Relaxed structures from a DFT study of these cases:
- an O vacancy with added F near the interface of amorphous Al2O3 on amorphous In3GaZn2O8
- an O vacancy near the interface of amorphous Al2O3 on amorphous In3GaZn2O8

They can include metastable forms and reference structures, such as a clean host or a free molecule. Learned potentials proposed many of the starting structures, and made any amorphous part.

A periodic cell (Al52Ga10In30O157Zn20, charge +2), relaxed in r2SCAN:
269
Lattice="11 0 0 0 11 0 0 0 26.1985" pbc="T T T"
O 0.318 10.03 0.198
O 7.523 9.442 0.256
In 8.222 3.49 0.42
In 2.545 3.748 0.647
O 5.527 7.117 0.601
Zn 6.922 0.214 0.811
Zn 3.571 0.344 0.782
O 9.205 5.165 1.002
Ga 5.724 5.243 1.051
In 3.461 7.436 1.1
In 9.383 9.079 1.09
O 5.971 3.18 1.168
O 1.313 7.704 1.159
O 3.849 5.203 1.43
In 0.08 6.002 1.417
Zn 0.052 2.419 1.618
O 9.186 2.219 1.719
O 3.273 9.667 1.73
O 3.304 2.042 1.915
Zn 1.337 9.687 1.942
O 1.027 3.986 2.266
O 5.866 0.099 2.449
O 9.455 7.465 2.421
O 0.878 0.781 2.551
O 8.867 10.503 2.577
Zn 8.46 5.71 2.716
In 5.332 2.108 2.819
O 6.523 5.627 2.766
O 3.971 7.271 3.155
Zn 4.163 5.204 3.42
Ga 10.342 0.092 3.499
Ga 2.353 1.521 3.457
Zn 8.9 2.737 3.537
In 4.33 9.471 3.537
O 0.597 6.511 3.629
O 0.256 9.432 3.621
O 7.182 1.975 3.934
O 9.467 4.514 4.024
Ga 10.223 7.732 4.122
O 4.733 3.537 4.24
O 6.18 8.94 4.242
In 7.304 10.704 4.152
O 3.617 0.404 4.268
In 0.677 4.444 4.329
Zn 2.347 7.131 4.275
O 10.066 1.503 4.602
In 6.451 6.901 4.571
O 2.683 5.301 4.831
O 1.807 2.579 4.862
O 8.574 7.141 5.033
O 3.002 8.73 5.199
Zn 1.226 9.486 5.335
In 6.397 2.893 5.634
O 8.892 10.169 5.577
O 6.896 5.001 5.696
O 10.895 8.108 5.905
Zn 4.398 0.514 6.032
O 6.443 0.523 6.02
In 3.244 3.841 6.1
In 9.001 5.037 6.064
O 0.139 4.83 6.345
O 5.224 6.947 6.287
In 9.186 1.048 6.472
Zn 1.252 1.561 6.475
O 4.617 2.376 6.644
O 8.215 2.982 6.776
In 8.924 8.434 6.845
O 1.316 10.646 6.821
Zn 0.453 6.577 7.052
In 3.932 8.277 7.09
Zn 5.912 5.485 7.322
O 10.704 1.869 7.522
O 4.381 10.327 7.612
O 2.204 2.851 7.678
O 9.418 6.474 7.666
O 1.844 7.778 7.859
O 7.227 8.798 8.016
In 6.498 10.82 8.043
O 4.246 4.734 8.114
Ga 0.972 9.482 8.168
O 8.422 0.596 8.432
In 4.074 2.608 8.705
O 10.229 9.201 8.794
In 7.867 2.816 8.865
O 6.018 1.761 8.994
In 0.464 3.069 8.961
O 6.912 4.873 8.952
O 4.409 8.037 9.22
Zn 8.714 5.664 9.26
O 9.588 3.937 9.691
Zn 2.397 7.563 9.795
O 1.85 9.733 9.786
In 3.97 10.163 9.781
In 6.623 8.163 9.892
O 3.314 1.163 10.025
In 4.933 5.269 10.05
In 9.366 0.163 10.213
Ga 10.232 8.093 10.323
O 6.08 10.18 10.265
O 10.926 1.481 10.402
O 1.878 3.677 10.369
O 8.585 7.227 10.474
Zn 1.532 0.503 10.601
O 0.641 6.973 10.595
O 4.692 3.343 10.779
O 8.085 1.811 10.899
Zn 6.106 1.921 11.017
O 3.296 6.333 11.086
O 6.083 6.563 11.219
O 9.95 9.552 11.541
Ga 3.081 2.705 11.551
In 1.536 5.292 11.658
In 9.463 3.131 11.772
O 3.705 9.513 11.894
Zn 7.923 6.377 12.206
O 2.224 1.205 12.344
In 4.541 7.535 12.334
Zn 5.579 10.404 12.351
O 10.894 4.429 12.583
O 7.972 4.483 12.59
O 5.397 1.237 12.658
O 6.246 8.689 12.756
O 2.803 4.018 12.875
O 10.153 1.487 13.123
Ga 9.927 8.925 13.29
In 2.412 9.507 13.503
Ga 0.95 1.418 13.58
O 8.649 7.621 13.565
O 0.601 8.256 13.758
O 3.413 7.733 14.028
O 5.701 3.678 14.249
Ga 5.952 1.769 14.336
Al 7.49 4.107 14.257
Al 0.065 4.256 14.312
Zn 3.915 4.305 14.328
O 7.726 2.308 14.607
In 7.145 8.77 14.611
O 1.271 10.865 14.574
O 0.843 2.761 14.804
O 9.393 9.979 14.806
O 6.228 10.672 14.809
O 1.178 5.481 14.875
In 9.353 1.142 15.012
O 9.444 4.453 14.988
Al 0.725 7.154 15.141
O 7.23 5.628 15.317
O 3.414 9.775 15.669
O 4.029 5.838 15.761
Al 3.726 7.74 15.837
O 4.853 1.522 15.896
Al 8.92 5.86 15.935
O 10.101 7.247 15.944
O 5.64 7.776 15.912
Al 4.943 10.745 15.994
O 2.891 3.583 16.279
O 2.005 7.302 16.302
Al 9.727 8.991 16.341
Al 1.824 10.524 16.29
Al 2.319 5.34 16.413
Al 5.738 5.884 16.352
Al 1.191 2.634 16.579
O 10.262 1.896 16.722
O 8.012 8.795 16.68
O 2.027 1.131 16.907
O 0.287 9.696 16.915
Al 4.385 2.876 16.988
O 0.4 4.169 17.138
O 5.607 4.197 17.198
Al 9.685 3.452 17.419
O 8.762 5.013 17.485
Al 6.489 8.373 17.505
O 5.381 9.902 17.474
O 7.83 2.725 17.771
O 6.606 6.453 17.894
O 3.915 7.748 17.877
Al 7.149 4.386 18.07
O 2.418 5.352 18.222
O 2.543 10.193 18.189
O 4.109 2.034 18.512
Al 4.042 9.367 18.48
Al 0.788 9.574 18.683
Al 2.446 1.094 18.769
O 1.331 2.554 18.808
Al 7.779 1.434 18.869
Al 2.68 6.941 18.868
Al 1.086 4.379 18.97
O 1.273 7.943 19.143
O 6.379 0.546 19.245
O 9.931 3.339 19.224
O 6.753 8.555 19.269
O 10.1 9.047 19.257
O 10.942 5.658 19.414
O 0.752 0.188 19.542
O 9.265 0.802 19.455
Al 10.819 1.82 19.587
Al 7.137 6.801 19.645
O 7.396 4.677 19.818
Al 9.336 4.965 19.945
Al 10.601 7.362 19.878
Al 4.949 1.511 20.036
O 8.848 6.753 19.973
O 4.459 9.325 20.215
Al 9.406 10.242 20.317
O 3.256 0.82 20.44
Al 6.298 9.941 20.391
O 3.386 6.735 20.482
O 1.812 4.277 20.82
O 5.881 6.365 20.84
O 5.898 2.775 20.961
O 7.902 10.19 21.133
O 0.393 1.871 21.294
Al 6.072 4.607 21.306
Al 4.767 7.709 21.314
O 5.466 0.333 21.44
Al 0.901 0.159 21.499
O 1.991 9.767 21.535
O 9.755 4.613 21.627
Al 2.886 5.467 21.59
O 0.062 7.386 21.596
Al 3.707 10.412 21.561
O 10.366 10.355 21.756
O 6.113 8.743 21.986
Al 1.338 3.092 22.056
O 4.308 4.539 22.161
Al 6.444 1.622 22.359
Al 1.615 8.113 22.379
Al 0.035 5.727 22.514
O 3.559 8.25 22.571
O 8.114 2.243 22.69
Al 7.479 9.535 22.726
O 7.118 4.822 22.811
O 1.828 6.271 22.751
O 2.715 2.405 22.995
Al 8.746 4.054 22.97
O 0.59 4.031 23.301
O 3.891 10.873 23.348
O 0.975 0.379 23.439
Al 4.087 3.403 23.517
O 8.917 8.867 23.51
Al 10.389 9.961 23.462
O 6.932 0.051 23.586
O 5.524 2.38 23.696
O 9.769 5.848 23.783
Al 2.589 0.872 23.907
O 0.674 8.749 23.857
O 4.937 6.393 24.024
Al 6.485 5.725 24.225
Al 4.08 7.863 24.204
Al 8.53 1.516 24.286
Al 9.19 7.335 24.446
Al 5.333 10.762 24.391
O 9.784 0.297 24.579
O 9.29 3.327 24.586
O 7.486 7.074 24.841
O 5.326 9.049 24.821
Al 0.023 3.841 24.945
O 3.956 3.381 25.3
O 2.759 8.002 25.339
Al 0.475 0.587 25.383
O 2.289 0.636 25.583
Al 5.643 2.581 25.599
O 6.532 4.559 25.559
Al 0.968 8.364 25.625
O 7.419 1.764 25.662
O 0.386 2.318 25.848
O 10.212 7.725 25.822
Al 6.501 8.179 25.835
O 5.141 0.75 25.852
O 0.98 4.937 25.95

A periodic cell (Al52Ga10In30O157Zn20, charge +2), relaxed in r2SCAN:
269
Lattice="11 0 0 0 11 0 0 0 26.1985" pbc="T T T"
O 0.328 9.995 0.202
O 7.537 9.411 0.26
In 8.216 3.478 0.405
O 5.42 7.066 0.37
In 2.549 3.693 0.63
Zn 6.94 0.192 0.796
Zn 3.609 0.296 0.756
Ga 5.696 5.23 0.986
O 9.163 5.169 0.964
O 6.019 3.19 1.114
In 3.43 7.407 1.123
In 9.399 9.059 1.098
O 1.3 7.673 1.159
O 3.835 5.168 1.406
In 0.062 5.967 1.422
Zn 0.06 2.362 1.627
O 9.193 2.207 1.69
O 3.268 9.634 1.728
O 3.295 2 1.882
Zn 1.335 9.684 1.959
O 1.016 3.947 2.261
O 5.854 0.095 2.408
O 9.452 7.436 2.405
O 0.876 0.753 2.573
O 8.855 10.496 2.565
O 6.491 5.685 2.675
Zn 8.425 5.701 2.699
In 5.346 2.101 2.762
O 3.969 7.237 3.156
Zn 4.15 5.164 3.413
Ga 10.317 0.069 3.527
Ga 2.352 1.53 3.469
Zn 8.888 2.721 3.515
O 0.584 6.482 3.614
O 0.23 9.407 3.613
In 4.291 9.46 3.557
O 7.175 1.963 3.915
O 9.427 4.508 4.001
Ga 10.204 7.698 4.114
In 7.272 10.71 4.148
O 4.735 3.497 4.167
O 6.157 8.937 4.212
O 3.588 0.384 4.266
In 0.652 4.414 4.318
Zn 2.329 7.099 4.281
O 10.052 1.508 4.598
In 6.411 6.897 4.562
O 2.676 5.271 4.817
O 1.79 2.573 4.882
O 8.539 7.138 5.007
O 2.946 8.717 5.184
Zn 1.178 9.486 5.346
In 6.325 2.897 5.598
O 8.865 10.198 5.564
O 6.84 5.012 5.678
O 10.855 8.093 5.889
O 6.367 0.54 5.993
Zn 4.326 0.556 6.042
In 8.956 5.019 6.053
In 3.136 3.909 6.225
O 0.106 4.849 6.306
O 5.146 6.93 6.252
In 9.155 1.078 6.478
Zn 1.19 1.591 6.516
O 4.543 2.423 6.642
O 8.122 2.989 6.769
In 8.896 8.436 6.824
O 1.215 10.661 6.824
Zn 0.393 6.573 7.069
In 3.875 8.268 7.079
Zn 5.843 5.487 7.324
O 10.628 1.989 7.512
O 4.323 10.326 7.599
O 2.132 2.84 7.746
O 9.351 6.451 7.654
O 1.79 7.773 7.859
O 7.16 8.822 7.92
In 6.436 10.837 8.013
O 4.168 4.751 8.131
Ga 0.92 9.482 8.174
O 8.358 0.608 8.421
In 4.012 2.605 8.736
O 10.169 9.18 8.752
In 7.771 2.818 8.867
O 5.947 1.744 9.011
O 6.796 4.941 8.989
In 0.376 3.054 9.083
O 4.385 8.011 9.167
Zn 8.665 5.637 9.276
O 9.435 3.885 9.714
Zn 2.294 7.544 9.816
In 6.551 8.112 9.754
O 1.804 9.692 9.791
In 3.917 10.126 9.775
O 3.284 1.121 10.028
In 4.825 5.32 10.108
In 9.28 0.148 10.209
Ga 10.16 8.105 10.312
O 6.042 10.118 10.28
O 10.879 1.395 10.386
O 1.819 3.789 10.383
O 8.502 7.256 10.409
O 0.531 6.953 10.598
Zn 1.506 0.461 10.652
O 4.623 3.345 10.783
O 7.951 1.752 10.924
Zn 5.981 1.919 11.065
O 3.233 6.404 11.107
O 6.018 6.699 11.277
O 9.876 9.564 11.508
Ga 2.951 2.792 11.562
In 1.438 5.384 11.822
In 9.22 3.045 11.893
O 3.682 9.547 11.922
Zn 7.883 6.561 12.209
O 2.116 1.291 12.331
Zn 5.538 10.424 12.258
O 10.813 4.121 12.442
In 4.508 7.59 12.421
O 7.942 4.682 12.615
O 5.456 1.208 12.81
O 2.848 4.116 12.837
O 6.053 8.891 13.19
O 10.028 1.422 13.256
Ga 9.957 9.006 13.291
O 8.602 7.766 13.546
Ga 0.835 1.44 13.601
O 0.663 8.462 13.717
In 2.513 9.59 13.667
O 0.989 5.728 14.02
O 3.328 7.623 14.052
O 5.564 3.841 14.232
Al 0.059 4.278 14.152
Al 7.294 4.269 14.18
Ga 5.934 1.987 14.385
O 7.725 2.545 14.36
Zn 3.756 4.457 14.394
O 1.359 0.017 14.652
O 1.008 2.909 14.695
In 7.259 9.009 14.799
Al 0.817 7.168 14.923
O 9.486 9.958 14.854
In 9.092 1.137 15.13
O 9.693 4.492 15.252
O 7.308 5.636 15.381
O 7.234 0.106 15.652
O 10.226 7.298 15.807
O 3.131 9.471 15.774
O 4.051 5.856 15.863
Al 9.01 6.005 15.938
Al 3.646 7.717 15.881
O 5.679 7.801 15.992
O 5.162 1.654 16.067
O 2.987 3.599 16.275
O 1.916 6.955 16.264
Al 9.855 8.976 16.344
Al 1.252 2.637 16.44
Al 5.756 5.949 16.363
Al 1.854 10.557 16.351
O 10.406 2.033 16.583
Al 2.392 5.278 16.707
O 8.153 8.624 16.764
Al 6.165 0.51 17.006
O 2.046 1.181 16.992
Al 9.815 3.687 17.041
O 0.347 9.699 17
Al 4.464 2.974 17.051
O 0.698 4.263 17.122
O 5.659 4.272 17.221
O 8.042 2.98 17.28
Al 6.561 8.328 17.532
O 8.967 5.249 17.554
O 5.548 9.963 17.595
Al 7.288 4.539 17.903
O 6.681 6.414 17.916
O 3.913 7.76 17.911
O 2.578 10.232 18.271
Al 4.093 9.414 18.418
O 4.076 2.108 18.54
O 2.66 5.322 18.469
O 6.582 1.254 18.615
Al 8.206 2.007 18.735
Al 0.879 9.527 18.748
Al 2.469 1.119 18.825
O 1.319 2.582 18.971
O 9.694 3.175 19.127
Al 1.296 4.365 19.11
Al 2.867 6.953 19.084
O 1.373 7.864 19.21
O 6.789 8.454 19.289
O 10.199 8.974 19.301
O 9.262 0.766 19.398
O 0.018 5.525 19.446
O 0.759 0.186 19.574
Al 10.815 1.793 19.582
O 7.462 4.545 19.719
Al 7.209 6.747 19.656
Al 5.088 1.545 19.922
Al 9.372 4.886 19.884
Al 10.666 7.277 19.881
O 8.913 6.67 19.994
O 4.484 9.329 20.171
Al 9.407 10.206 20.246
O 3.379 0.774 20.454
Al 6.269 9.646 20.511
O 3.517 6.681 20.713
O 1.869 4.254 20.934
O 6.013 6.277 20.884
O 5.909 2.785 20.977
O 5.867 0.349 21.062
O 7.944 9.92 21.061
O 0.321 1.861 21.326
Al 6.171 4.532 21.271
Al 0.829 0.142 21.482
O 1.869 9.704 21.453
Al 3.586 10.221 21.464
O 9.809 4.538 21.589
O 0.096 7.303 21.608
Al 2.924 5.401 21.75
Al 4.9 7.396 21.781
O 10.289 10.371 21.759
Al 1.316 3.033 22.088
O 6.121 8.692 22.086
Al 6.56 1.58 22.249
O 4.361 4.488 22.272
Al 1.6 8.077 22.393
Al 0.057 5.676 22.514
O 3.509 8.402 22.598
O 8.182 2.249 22.676
Al 7.566 9.489 22.717
O 7.166 4.784 22.795
O 1.849 6.259 22.847
O 2.695 2.329 22.987
Al 8.815 4.069 22.982
O 4.008 10.904 23.155
O 0.603 4.004 23.329
O 0.993 0.309 23.395
O 7.006 0.026 23.494
Al 4.119 3.237 23.481
O 8.96 8.831 23.547
Al 10.407 9.944 23.453
O 5.55 2.207 23.643
O 5.047 6.665 23.556
O 9.724 5.799 23.734
Al 2.63 0.756 23.816
O 0.68 8.726 23.865
Al 6.458 5.751 24.118
Al 4.069 8.01 24.226
Al 8.586 1.516 24.266
Al 5.394 10.852 24.3
Al 9.189 7.284 24.451
O 9.83 0.289 24.581
O 9.34 3.294 24.61
O 7.459 7.07 24.799
O 5.332 9.141 24.823
Al 0.07 3.77 24.974
O 3.973 3.307 25.257
O 2.76 7.964 25.349
Al 0.536 0.527 25.37
O 6.412 4.577 25.442
O 2.359 0.472 25.493
O 7.441 1.754 25.619
Al 5.669 2.557 25.558
Al 0.96 8.327 25.631
O 5.172 0.741 25.826
O 10.214 7.673 25.82
Al 6.496 8.201 25.797
O 0.507 2.258 25.855
O 0.981 4.904 25.962

A periodic cell (Al52Ga10In30O157Zn20), relaxed in r2SCAN:
269
Lattice="11 0 0 0 11 0 0 0 26.1985" pbc="T T T"
O 0.356 10.079 0.223
O 7.56 9.47 0.251
In 8.235 3.532 0.384
O 5.446 7.131 0.378
In 2.558 3.704 0.609
Zn 3.634 0.312 0.723
Zn 6.942 0.244 0.765
O 9.182 5.208 0.984
Ga 5.71 5.28 0.976
O 6.032 3.232 1.09
In 3.442 7.437 1.116
In 9.419 9.124 1.092
O 1.317 7.737 1.163
O 3.846 5.194 1.387
In 0.071 6.034 1.402
Zn 0.055 2.385 1.629
O 9.185 2.241 1.68
O 3.286 9.665 1.726
O 3.305 2.006 1.873
Zn 1.352 9.741 1.974
O 1.044 3.945 2.259
O 5.865 0.115 2.383
O 9.454 7.484 2.39
O 0.875 0.784 2.589
O 8.862 10.523 2.579
In 5.371 2.122 2.723
O 6.5 5.708 2.666
Zn 8.438 5.732 2.717
O 3.944 7.236 3.157
Zn 4.119 5.146 3.407
Ga 10.326 0.084 3.542
Ga 2.367 1.554 3.472
Zn 8.867 2.706 3.516
O 0.567 6.484 3.593
O 0.24 9.427 3.626
In 4.26 9.448 3.577
O 7.159 1.953 3.932
O 9.414 4.494 3.997
O 4.724 3.478 4.133
Ga 10.188 7.71 4.107
In 7.252 10.706 4.143
O 6.136 8.93 4.196
O 3.545 0.356 4.277
In 0.635 4.409 4.294
Zn 2.308 7.082 4.285
O 10.021 1.501 4.62
In 6.392 6.884 4.563
O 2.662 5.251 4.818
O 1.763 2.563 4.896
O 8.517 7.123 4.973
O 2.916 8.693 5.199
Zn 1.156 9.478 5.378
In 6.26 2.868 5.611
O 8.823 10.172 5.572
O 6.818 4.986 5.659
O 10.827 8.075 5.877
O 6.319 0.51 5.998
Zn 4.282 0.52 6.057
In 8.932 4.945 6.06
O 5.106 6.892 6.236
In 3.032 3.914 6.291
O 0.104 4.833 6.278
In 9.102 1.045 6.498
Zn 1.132 1.575 6.527
O 4.458 2.399 6.625
O 8.056 2.945 6.77
In 8.859 8.397 6.822
O 1.165 10.638 6.868
Zn 0.343 6.549 7.067
In 3.834 8.216 7.097
Zn 5.808 5.448 7.307
O 10.564 2.019 7.478
O 9.308 6.4 7.62
O 4.278 10.275 7.601
O 2.064 2.793 7.795
O 1.745 7.724 7.865
O 7.108 8.754 7.901
In 6.398 10.775 8.021
O 4.1 4.709 8.093
Ga 0.874 9.44 8.207
O 8.318 0.553 8.444
In 3.942 2.508 8.741
O 10.123 9.072 8.721
In 7.749 2.779 8.901
O 6.737 4.865 8.944
O 5.908 1.706 8.988
In 0.281 2.96 9.156
Zn 8.615 5.569 9.246
O 4.342 7.94 9.169
O 9.396 3.853 9.656
Zn 2.179 7.458 9.844
In 6.497 8.046 9.756
O 1.755 9.583 9.83
In 3.875 10.036 9.797
O 3.233 1.016 10.038
In 4.721 5.237 10.067
O 6.012 10.067 10.239
In 9.191 0.089 10.269
O 10.862 1.217 10.318
Ga 10.079 8.018 10.293
O 1.719 3.718 10.445
O 8.419 7.178 10.373
O 0.421 6.836 10.61
Zn 1.482 0.357 10.736
O 4.518 3.271 10.76
O 7.908 1.704 10.961
Zn 5.897 1.816 11.009
O 3.119 6.3 11.091
O 5.941 6.548 11.192
O 9.804 9.458 11.494
Ga 2.872 2.747 11.623
In 1.296 5.272 11.891
O 3.653 9.445 11.922
Zn 7.791 6.444 12.169
In 9.022 2.83 12.299
Zn 5.524 10.292 12.308
O 2.006 1.273 12.381
In 4.45 7.45 12.367
O 10.736 3.879 12.598
O 5.329 1.103 12.697
O 7.818 4.599 12.658
O 2.777 4.063 12.9
O 6.127 8.649 12.944
Ga 9.927 8.843 13.266
O 9.96 1.227 13.445
O 8.61 7.555 13.507
Ga 0.777 1.359 13.744
O 0.649 8.327 13.684
In 2.488 9.453 13.667
O 0.89 5.63 14.04
O 3.353 7.503 14.043
O 7.691 2.446 14.232
Al 7.164 4.176 14.221
Ga 5.915 1.758 14.3
O 5.48 3.677 14.27
Al 0.044 4.137 14.308
Zn 3.701 4.347 14.474
O 1.363 10.882 14.644
In 7.203 8.793 14.687
O 9.385 9.768 14.776
O 0.928 2.76 14.93
Al 0.78 7.076 14.952
O 6.7 10.858 15.112
In 8.898 0.886 15.323
O 9.697 4.371 15.409
O 7.302 5.543 15.4
O 3.175 9.393 15.73
O 10.2 7.241 15.823
O 4.081 5.79 15.93
Al 3.674 7.641 15.879
O 5.134 1.609 15.999
Al 9.007 5.917 15.968
O 5.697 7.697 15.951
O 1.941 6.925 16.242
O 3.036 3.588 16.349
Al 9.831 8.941 16.324
Al 1.924 10.505 16.326
Al 5.788 5.872 16.426
Al 6.035 0.279 16.749
Al 1.356 2.647 16.718
O 8.117 8.638 16.737
Al 2.42 5.271 16.797
O 2.205 1.121 16.928
O 0.374 9.655 16.947
Al 4.56 2.943 17.013
O 0.773 4.413 17.108
O 10.666 2.083 17.279
Al 9.958 3.773 17.301
O 5.779 4.205 17.271
Al 6.562 8.274 17.515
O 5.485 9.799 17.489
O 8.241 3.061 17.577
O 8.992 5.353 17.647
O 3.902 7.696 17.934
Al 8.307 1.386 17.976
O 6.673 6.414 17.957
Al 7.372 4.517 18.058
O 2.642 10.21 18.237
O 6.621 0.959 18.339
Al 4.107 9.336 18.442
O 4.225 2.075 18.487
O 2.636 5.345 18.553
Al 0.909 9.61 18.693
Al 2.614 1.124 18.768
O 1.618 2.661 18.829
Al 1.158 4.425 19.147
Al 2.816 6.97 19.128
Al 10.922 1.91 19.217
O 10.296 3.624 19.198
O 9.315 0.916 19.342
O 1.441 8.04 19.318
O 6.804 8.481 19.273
O 10.23 9.126 19.294
O 0.845 0.269 19.471
O 0.129 5.849 19.514
Al 7.256 6.783 19.692
Al 5.208 1.551 19.846
O 7.557 4.744 19.837
Al 9.506 5.101 19.924
Al 10.695 7.495 19.971
O 8.954 6.854 20.081
O 4.535 9.343 20.197
Al 9.44 10.382 20.21
O 3.496 0.79 20.402
Al 6.335 9.689 20.479
O 3.523 6.756 20.747
O 5.955 2.859 20.91
O 6.024 6.362 20.917
O 5.992 0.417 21.01
O 1.825 4.357 20.963
O 8.01 9.953 21.026
O 0.408 1.964 21.147
Al 6.237 4.611 21.256
Al 0.85 0.276 21.359
Al 3.623 10.288 21.444
O 1.899 9.85 21.505
O 9.859 4.698 21.637
O 0.103 7.473 21.708
O 10.32 10.516 21.727
Al 2.933 5.46 21.755
Al 4.913 7.494 21.761
Al 1.304 3.091 22.058
O 6.162 8.782 22.097
Al 6.623 1.681 22.18
O 4.378 4.548 22.273
Al 1.637 8.188 22.417
Al 0.103 5.778 22.54
O 3.531 8.493 22.608
O 8.228 2.335 22.671
Al 7.632 9.56 22.685
O 7.203 4.848 22.81
O 2.714 2.377 22.943
O 1.877 6.348 22.868
Al 8.86 4.143 22.983
O 4.051 10.984 23.126
O 0.633 4.045 23.345
O 0.967 0.447 23.396
Al 4.138 3.273 23.441
Al 10.471 10.068 23.413
O 7.077 0.1 23.484
O 9.026 8.923 23.531
O 5.59 2.259 23.604
O 5.07 6.747 23.564
Al 2.637 0.805 23.768
O 9.795 5.874 23.802
O 0.744 8.868 23.896
Al 6.481 5.827 24.108
Al 8.584 1.552 24.244
Al 4.094 8.085 24.226
Al 5.44 10.929 24.256
Al 9.228 7.379 24.439
O 9.842 0.355 24.598
O 9.361 3.356 24.625
O 7.492 7.151 24.783
O 5.353 9.222 24.822
Al 0.088 3.839 24.976
O 3.994 3.341 25.228
Al 0.564 0.6 25.349
O 6.432 4.656 25.443
O 2.789 8.028 25.358
O 2.392 0.511 25.456
Al 5.686 2.607 25.53
O 7.451 1.815 25.602
Al 0.989 8.424 25.641
O 5.197 0.794 25.8
O 10.244 7.758 25.823
Al 6.513 8.267 25.783
O 0.555 2.326 25.871
O 1.005 4.963 25.977
